Relaxed point defects in Ca5Ge3O11 (P-1)

Each is one defect in a periodic cell, named by the atoms that it adds and removes. Nearby atoms may have rearranged, and its site needn't be the most stable one. Unless it was free, the lattice is the bulk crystal's, which may come from another functional.

Fe in place of one Ge atom (Ca30FeGe17O66, charge +2, atomic moments summing to 1.8 μB), relaxed in r2SCAN:
114
Lattice="8.4676 6.8162 -0.0013 -5.9065 0.6743 10.9418 6.5049 -6.1429 10.9605" pbc="T T T"
Fe 1.733 1.448 0.156
O 5.305 4.338 0.399
O 7.475 5.846 1.321
O 4.717 1.618 2.137
Ca 0.256 0.38 2.727
Ca 7.558 3.923 2.731
Ge 4.109 3.078 2.863
O 5.343 4.123 3.592
O 2.286 0.011 4.149
O 7.443 5.991 4.131
O 0.673 2.237 4.262
O 7.639 2.243 4.34
O 3.531 2.58 4.584
Ge 2.12 1.541 5.029
Ca 2.228 -1.893 5.387
Ca 3.727 4.885 5.368
Ca 5.768 2.573 5.552
Ge 5.873 -0.851 5.872
Ge 7.387 5.916 5.874
O 4.475 -1.905 6.331
O 5.963 4.896 6.315
O 0.367 -1.587 6.619
O -1.252 0.65 6.705
O 5.699 0.673 6.743
O 2.02 1.467 6.769
O 9.037 1.471 6.828
O 4.15 3.352 7.305
O 11.124 3.37 7.323
Ge 3.892 -2.398 8.046
Ge 5.383 4.404 8.032
Ca 1.962 3.531 8.207
Ca 8.929 3.56 8.247
Ca 0.728 0.248 8.278
Ca 7.678 0.276 8.281
Ca -2.796 1.108 8.306
Ca 4.148 1.174 8.416
Ca 11.074 1.184 8.39
O 5.178 -3.425 8.638
O -0.289 3.387 8.633
O 6.676 3.413 8.64
O 4.717 5.862 8.727
O 3.255 -0.946 8.76
O 1.998 1.639 9.619
O 8.994 1.611 9.642
O 0.511 -1.56 9.79
O 7.525 -1.6 9.798
O 5.873 0.617 9.824
O 12.831 0.635 9.81
O -1.129 0.665 9.83
O 2.015 5.232 9.759
O 2.653 -3.671 10.494
O 4.186 3.087 10.468
Ge -0.739 -0.793 10.787
Ge 6.26 -0.823 10.785
Ca 4.851 -4.127 10.869
Ca -0.344 2.662 10.883
Ca 6.479 2.693 10.891
Ca 2.592 -1.349 11.024
Ca 9.547 -1.176 11.047
Ca 4.059 5.349 10.972
Ge 2.852 2.129 11.114
Ge 9.783 2.192 11.138
O 4.952 -1.816 11.447
O 6.355 5.109 11.427
O 7.078 -3.936 12.029
O -3.789 0.767 11.969
O 3.223 0.682 12.068
O 10.205 0.777 12.136
O 1.626 2.917 12.131
O 8.518 2.944 12.123
O 0.094 -0.283 12.292
O 7.083 -0.269 12.28
O 4.443 -4.509 13.205
O 9.311 -2.075 13.223
O 5.799 2.324 13.155
O 2.408 -2.101 13.282
O 3.911 4.846 13.274
Ca -1.941 0.149 13.545
Ca 4.946 0.198 13.489
Ca 11.912 0.188 13.551
Ca 1.432 1.075 13.628
Ca 8.355 1.127 13.644
Ca 0.166 -2.215 13.684
Ca 7.089 -2.138 13.707
Ge 3.712 -3.075 13.893
Ge 5.176 3.787 13.856
O -2.033 -2.013 14.591
O 4.918 -1.993 14.613
O 0.016 -0.081 15.07
O 7.018 -0.137 15.07
O 3.385 0.702 15.164
O 10.342 0.688 15.217
O 8.726 2.936 15.327
O 3.13 -3.575 15.615
O 4.582 3.297 15.569
Ge 3.189 2.236 16.028
Ge 1.699 -4.593 16.071
Ca 3.298 -1.217 16.316
Ca 5.368 -3.556 16.543
Ca 6.829 3.269 16.515
Ge 6.922 -0.204 16.81
O 5.513 -1.246 17.273
O 1.426 -0.881 17.532
O 8.363 -0.913 17.562
O 6.747 1.329 17.667
O 1.616 -4.669 17.825
O 3.695 -2.79 18.354
Ge 4.956 -1.713 18.996
Ca 1.485 -2.527 19.109
Ca 8.673 0.872 19.17
O 4.307 -0.268 19.706
O 1.599 -4.497 20.634
O 3.613 -3.103 21.636
Ge 7.257 -0.152 21.716

Fe in place of one Ge atom (Ca30FeGe17O66, charge -4, atomic moments summing to 3.8 μB), relaxed in r2SCAN:
114
Lattice="8.4676 6.8162 -0.0013 -5.9065 0.6743 10.9418 6.5049 -6.1429 10.9605" pbc="T T T"
Ge 1.755 1.491 0.236
O 5.322 4.417 0.544
O 7.448 5.956 1.278
Ca 7.406 3.915 2.618
Ca 0.299 0.392 2.699
Fe 4.059 3.027 2.671
O 5.41 4.162 3.657
O 2.252 -0.079 3.973
O 7.42 6 4.081
O 7.619 2.196 4.173
O 0.684 2.145 4.439
O 3.501 2.476 4.675
Ge 2.186 1.37 5.011
Ca 3.602 4.8 4.976
Ca 5.671 2.548 5.33
Ca 2.269 -1.679 5.554
Ge 5.917 -0.936 5.843
Ge 7.262 5.806 5.805
O 5.856 4.763 6.267
O 4.525 -1.994 6.351
O 8.721 5.106 6.511
O 2.321 0.617 6.604
O 5.756 0.625 6.643
O -1.448 0.477 6.702
O 8.84 1.705 6.788
O 4.112 3.195 7.382
O 11.155 3.326 7.367
O 0.118 2.614 7.847
Ge 5.314 4.34 7.991
Ge 3.992 -2.529 8.091
Ca 7.732 0.259 8.245
Ca 0.606 0.478 8.192
Ca 1.986 3.62 8.23
Ca 8.882 3.604 8.207
Ca 4.126 1.013 8.262
Ca 10.986 1.119 8.289
Ca -2.85 1.125 8.37
O 5.284 -3.533 8.679
O 6.664 3.496 8.707
O 4.684 5.814 8.698
O 3.435 -1.087 8.852
O 2.222 1.547 9.533
O 9.018 1.682 9.595
O 0.535 -1.488 9.68
O 5.862 0.66 9.816
O 12.692 0.675 9.799
O 1.962 5.309 9.762
O 7.525 -1.525 9.865
O -1.166 0.683 9.899
O 2.669 -3.622 10.565
O 4.204 3.191 10.566
Ge -0.714 -0.816 10.739
Ge 6.214 -0.777 10.806
Ca -0.548 2.747 10.886
Ca 6.441 2.711 10.916
Ca 4.912 -4.115 10.99
Ca 2.572 -1.304 11.038
Ca 4.07 5.489 10.975
Ge 2.888 2.141 11.075
Ge 9.803 2.19 11.118
Ca 9.48 -1.341 11.262
O 4.884 -1.77 11.395
O 6.398 5.076 11.399
O 1.558 2.935 11.938
O 10.22 0.738 12.046
O -3.8 0.677 12.051
O 3.206 0.742 12.133
O 8.513 2.871 12.137
O 7.012 -3.873 12.193
O 0.193 -0.432 12.228
O 6.989 -0.253 12.332
O -0.923 2.147 13.104
O 5.724 2.362 13.201
O 3.796 4.79 13.208
O 4.305 -4.491 13.283
O 2.397 -2.118 13.273
Ca -2.007 0.181 13.393
Ca 1.225 1.152 13.514
O 9.308 -1.625 13.587
Ca 11.894 0.122 13.561
Ca 4.93 0.212 13.581
Ca 0.165 -2.241 13.683
Ca 8.474 0.96 13.651
Ca 7.138 -2.213 13.815
Ge 5.088 3.843 13.873
Ge 3.697 -3.019 14.01
O -2.064 -1.988 14.547
O 4.948 -1.929 14.613
O 0.064 -0.197 15.044
O 7.053 -0.06 15.125
O 10.404 0.798 15.209
O 3.489 0.726 15.326
O 8.715 2.939 15.33
O 4.523 3.407 15.602
O 3.116 -3.421 15.727
Ge 3.13 2.312 16.003
Ge 1.723 -4.51 16.097
Ca 6.776 3.266 16.432
Ca 3.494 -1.095 16.704
Ca 5.499 -3.577 16.886
Ge 7.014 -0.186 16.871
O 5.705 -1.279 17.339
O 1.41 -0.974 17.574
O 8.533 -0.777 17.572
O 6.781 1.386 17.672
O 1.632 -4.584 17.837
O 3.85 -2.791 18.485
O 3.896 -0.122 18.938
Ge 5.064 -1.596 19.233
Ca 8.701 1.04 19.227
Ca 1.65 -2.529 19.253
O 1.617 -4.483 20.593
O 3.689 -2.934 21.676
Ge 7.201 -0.079 21.709

Fe in place of one Ge atom (Ca30FeGe17O66, charge -3, atomic moments summing to 2.9 μB), loosely relaxed in r2SCAN:
114
Lattice="8.4676 6.8162 -0.0013 -5.9065 0.6743 10.9418 6.5049 -6.1429 10.9605" pbc="T T T"
Ge 1.835 1.441 0.142
O 5.356 4.324 0.336
O 7.375 5.85 1.369
Ca 0.466 0.115 2.62
Ca 7.352 3.851 2.634
Ge 3.895 2.935 2.823
O 5.141 4.121 3.52
O 2.338 -0.036 4.023
O 0.338 1.763 4.139
O 7.443 5.824 4.072
O 7.583 2.229 4.274
O 3.574 2.357 4.66
Fe 1.945 1.475 4.98
Ca 2.321 -1.842 5.321
Ca 3.485 4.754 5.287
Ca 5.657 2.51 5.416
Ge 7.407 5.867 5.809
Ge 5.967 -0.911 5.852
O 4.556 -1.974 6.251
O 6.056 4.751 6.253
O 0.438 -1.547 6.569
O 1.376 2.103 6.584
O -1.327 0.562 6.687
O 5.775 0.613 6.738
O 9.035 1.501 6.782
O 4.178 3.273 7.298
O 11.162 3.368 7.31
Ge 5.455 4.325 7.945
Ge 3.983 -2.415 7.963
Ca 0.746 0.362 8.146
Ca 8.963 3.556 8.181
Ca 2.007 3.656 8.201
Ca 7.758 0.256 8.285
Ca -2.822 1.139 8.323
Ca 11.173 1.215 8.401
Ca 4.339 1.212 8.501
O 3.363 -0.927 8.646
O 6.714 3.284 8.583
O 5.236 -3.403 8.662
O -0.23 3.497 8.677
O 4.888 5.796 8.679
O 2.143 1.594 9.475
O 9.01 1.626 9.644
O 0.592 -1.539 9.678
O 7.57 -1.588 9.812
O -1.028 0.671 9.756
O 2.115 5.321 9.813
O 5.991 0.608 9.915
O 12.816 0.672 9.867
O 4.229 3.064 10.366
O 2.639 -3.745 10.575
Ge -0.671 -0.803 10.689
Ge 6.311 -0.875 10.848
Ca 4.955 -4.14 10.932
Ca 9.635 -1.378 10.949
Ca -0.487 2.698 10.895
Ca 6.545 2.697 10.872
Ca 4.188 5.425 10.899
Ca 2.629 -1.381 10.981
Ge 2.89 2.107 11.028
Ge 9.792 2.064 11.201
O 4.908 -1.821 11.324
O 6.468 5.005 11.253
O -3.619 0.635 11.945
O 3.224 0.664 12.007
O 1.628 2.888 11.986
O 7.042 -4.024 12.09
O 10.147 0.585 12.141
O 0.132 -0.362 12.223
O 8.523 2.783 12.216
O 7.081 -0.468 12.415
O 5.547 2.41 12.943
O 4.22 -4.482 13.128
O -0.883 2.261 13.247
O 3.763 4.877 13.179
O 2.397 -2.037 13.28
Ca -1.93 0.223 13.477
Ca 11.93 0.208 13.625
Ca 4.972 0.268 13.569
Ca 1.357 1.082 13.554
Ca 0.156 -2.258 13.672
Ca 7.079 -2.482 13.768
Ge 5.036 3.839 13.771
Ge 3.697 -3.027 13.907
Ca 8.321 0.901 13.856
O -2.096 -2.025 14.456
O 4.95 -1.935 14.541
O 0.09 -0.172 15.052
O 3.282 0.697 15.141
O 7.954 -1.087 15.275
O 10.397 0.714 15.269
O 6.448 0.965 15.298
O 8.775 2.974 15.34
O 4.461 3.377 15.496
O 3.168 -3.5 15.625
Ge 3.13 2.244 15.976
Ge 1.758 -4.544 16.075
Ca 3.442 -1.23 16.339
Ca 6.713 2.993 16.347
Ge 7.091 -0.117 16.644
Ca 5.719 -3.556 16.761
O 5.652 -1.162 17.236
O 1.52 -0.904 17.547
O 1.706 -4.591 17.817
O 8.447 -0.698 17.76
O 6.847 1.329 17.823
O 3.811 -2.716 18.296
Ge 5.057 -1.621 18.94
Ca 1.587 -2.58 19.164
Ca 8.697 1.023 19.209
O 4.316 -0.208 19.657
O 1.673 -4.514 20.509
O 3.758 -3.003 21.496
Ge 7.292 -0.128 21.716

Fe in place of one Ge atom (Ca30FeGe17O66, charge -1, atomic moments summing to 4.7 μB), relaxed in r2SCAN:
114
Lattice="8.4676 6.8162 -0.0013 -5.9065 0.6743 10.9418 6.5049 -6.1429 10.9605" pbc="T T T"
Ge 1.796 1.494 0.192
O 5.345 4.39 0.434
O 7.506 5.851 1.332
Ca 0.328 0.413 2.678
Ca 7.529 3.927 2.728
Fe 4.13 3.078 2.817
O 5.418 4.138 3.658
O 7.474 6.042 4.13
O 2.294 -0.008 4.226
O 0.681 2.243 4.337
O 7.65 2.229 4.331
O 3.539 2.537 4.649
Ge 2.138 1.539 5.081
Ca 3.664 4.837 5.185
Ca 2.209 -1.915 5.377
Ca 5.728 2.59 5.484
Ge 5.886 -0.874 5.875
Ge 7.363 5.942 5.864
O 4.47 -1.914 6.324
O 5.937 4.919 6.297
O 0.343 -1.581 6.609
O -1.277 0.66 6.734
O 5.698 0.668 6.712
O 2.015 1.456 6.826
O 9.027 1.465 6.824
O 4.141 3.354 7.304
O 11.118 3.367 7.32
Ge 3.884 -2.396 8.045
Ge 5.368 4.423 8.005
Ca 1.974 3.554 8.215
Ca 8.906 3.553 8.212
Ca 0.711 0.256 8.287
Ca 7.689 0.261 8.288
Ca -2.825 1.167 8.4
Ca 4.133 1.185 8.384
Ca 11.106 1.197 8.438
O 5.175 -3.406 8.636
O -0.274 3.405 8.618
O 6.665 3.429 8.616
O 3.233 -0.94 8.734
O 4.73 5.875 8.731
O 2.043 1.625 9.596
O 8.971 1.658 9.606
O 0.518 -1.586 9.763
O 7.499 -1.57 9.804
O -1.103 0.634 9.834
O 5.859 0.629 9.796
O 12.863 0.65 9.817
O 2.047 5.245 9.764
O 2.668 -3.691 10.477
O 4.187 3.113 10.48
Ge -0.738 -0.835 10.772
Ge 6.216 -0.814 10.775
Ca 4.961 -4.115 10.905
Ca -0.48 2.705 10.908
Ca 6.469 2.685 10.876
Ca 2.565 -1.342 11.024
Ca 4.098 5.457 11.02
Ca 9.551 -1.339 11.08
Ge 2.844 2.155 11.107
Ge 9.788 2.178 11.113
O 4.862 -1.776 11.373
O 6.38 5.025 11.382
O 10.197 0.727 12.046
O 7.039 -3.879 12.138
O -3.755 0.71 12.082
O 3.173 0.707 12.086
O 8.52 2.888 12.13
O 1.6 2.958 12.077
O 0.111 -0.369 12.274
O 6.989 -0.269 12.291
O 5.761 2.301 13.13
O 4.328 -4.553 13.177
O -0.986 2.211 13.155
O 2.384 -2.118 13.264
O 3.88 4.793 13.293
O 9.345 -1.776 13.438
Ca 11.877 0.108 13.496
Ca -2.006 0.205 13.505
Ca 4.916 0.171 13.491
Ca 8.415 0.991 13.616
Ca 1.279 1.145 13.579
Ca 0.134 -2.24 13.673
Ca 7.138 -2.193 13.697
Ge 3.686 -3.096 13.874
Ge 5.16 3.756 13.856
O -2.054 -2.03 14.581
O 4.912 -2.024 14.584
O 0.068 -0.163 15.077
O 6.982 -0.091 15.093
O 3.39 0.668 15.186
O 10.349 0.707 15.169
O 8.705 2.917 15.308
O 3.108 -3.557 15.605
O 4.592 3.258 15.58
Ge 1.689 -4.594 16.046
Ge 3.183 2.205 16.022
Ca 3.28 -1.243 16.329
Ca 5.352 -3.558 16.544
Ca 6.832 3.254 16.512
Ge 6.93 -0.186 16.833
O 5.517 -1.23 17.281
O 8.386 -0.899 17.547
O 1.424 -0.898 17.575
O 6.75 1.344 17.698
O 1.618 -4.654 17.788
O 3.704 -2.769 18.301
Ge 4.944 -1.713 19.008
Ca 1.514 -2.575 19.193
Ca 8.777 0.916 19.231
O 4.303 -0.255 19.708
O 1.615 -4.486 20.565
O 3.745 -2.984 21.547
Ge 7.299 -0.132 21.723

Fe in place of one Ge atom (Ca30FeGe17O66, charge +1, atomic moments summing to 2.8 μB), relaxed in r2SCAN:
114
Lattice="8.4676 6.8162 -0.0013 -5.9065 0.6743 10.9418 6.5049 -6.1429 10.9605" pbc="T T T"
Fe 1.778 1.478 0.16
O 5.311 4.333 0.387
O 7.454 5.837 1.337
O 4.724 1.613 2.157
Ca 0.289 0.383 2.703
Ca 7.546 3.922 2.726
Ge 4.104 3.068 2.881
O 5.338 4.122 3.6
O 7.44 6.002 4.137
O 2.306 0.009 4.192
O 0.677 2.241 4.302
O 7.635 2.242 4.338
O 3.532 2.586 4.606
Ge 2.123 1.542 5.056
Ca 2.231 -1.899 5.392
Ca 3.734 4.897 5.374
Ca 5.772 2.58 5.564
Ge 5.879 -0.859 5.876
Ge 7.387 5.936 5.879
O 4.476 -1.908 6.331
O 5.971 4.899 6.317
O 0.368 -1.575 6.623
O -1.263 0.658 6.726
O 5.696 0.671 6.74
O 2.046 1.468 6.798
O 9.021 1.482 6.827
O 4.158 3.365 7.317
O 11.13 3.368 7.33
Ge 3.903 -2.4 8.049
Ge 5.391 4.423 8.038
Ca 1.969 3.547 8.218
Ca 8.932 3.56 8.242
Ca 0.733 0.252 8.286
Ca 7.681 0.275 8.286
Ca -2.796 1.18 8.384
Ca 4.142 1.181 8.415
Ca 11.091 1.182 8.401
O 5.193 -3.419 8.637
O -0.282 3.384 8.607
O 6.681 3.424 8.644
O 4.736 5.884 8.732
O 3.26 -0.946 8.755
O 2.021 1.642 9.612
O 9.003 1.627 9.623
O 0.532 -1.575 9.799
O 7.512 -1.569 9.801
O -1.093 0.644 9.826
O 5.867 0.637 9.828
O 12.835 0.633 9.813
O 2.031 5.24 9.77
O 2.678 -3.692 10.513
O 4.181 3.116 10.495
Ge -0.724 -0.808 10.788
Ge 6.245 -0.808 10.788
Ca 4.923 -4.136 10.883
Ca -0.415 2.675 10.869
Ca 6.473 2.703 10.896
Ca 2.606 -1.356 11.023
Ca 9.555 -1.266 11.019
Ca 4.074 5.417 10.992
Ge 2.843 2.148 11.12
Ge 9.796 2.172 11.132
O 4.932 -1.805 11.431
O 6.37 5.092 11.424
O 7.055 -3.99 12.115
O 3.215 0.696 12.072
O 10.183 0.731 12.106
O -3.842 0.758 12.061
O 1.591 2.913 12.121
O 8.53 2.927 12.12
O 0.082 -0.287 12.299
O 7.053 -0.276 12.295
O 4.372 -4.515 13.188
O 9.311 -2.095 13.219
O 5.802 2.313 13.162
O 2.39 -2.07 13.282
O 3.896 4.816 13.28
Ca -2.001 0.152 13.504
Ca 4.94 0.185 13.497
Ca 11.904 0.186 13.535
Ca 1.408 1.074 13.621
Ca 8.354 1.1 13.631
Ca 0.146 -2.216 13.677
Ca 7.078 -2.192 13.675
Ge 3.683 -3.069 13.878
Ge 5.169 3.772 13.863
O -2.047 -2.013 14.588
O 4.907 -2.003 14.596
O 0.025 -0.1 15.075
O 7.031 -0.148 15.073
O 3.379 0.696 15.169
O 10.334 0.687 15.201
O 8.708 2.925 15.302
O 3.103 -3.565 15.596
O 4.583 3.284 15.579
Ge 3.181 2.23 16.028
Ge 1.683 -4.592 16.056
Ca 3.291 -1.228 16.323
Ca 5.342 -3.561 16.533
Ca 6.836 3.268 16.519
Ge 6.942 -0.199 16.814
O 5.532 -1.239 17.261
O 1.425 -0.884 17.552
O 8.384 -0.894 17.576
O 6.754 1.336 17.668
O 1.605 -4.657 17.802
O 3.708 -2.771 18.274
Ge 4.956 -1.72 18.977
Ca 1.529 -2.546 19.162
Ca 8.716 0.906 19.204
O 4.305 -0.272 19.683
O 1.613 -4.479 20.594
O 3.646 -3.105 21.352
Ge 7.263 -0.153 21.718
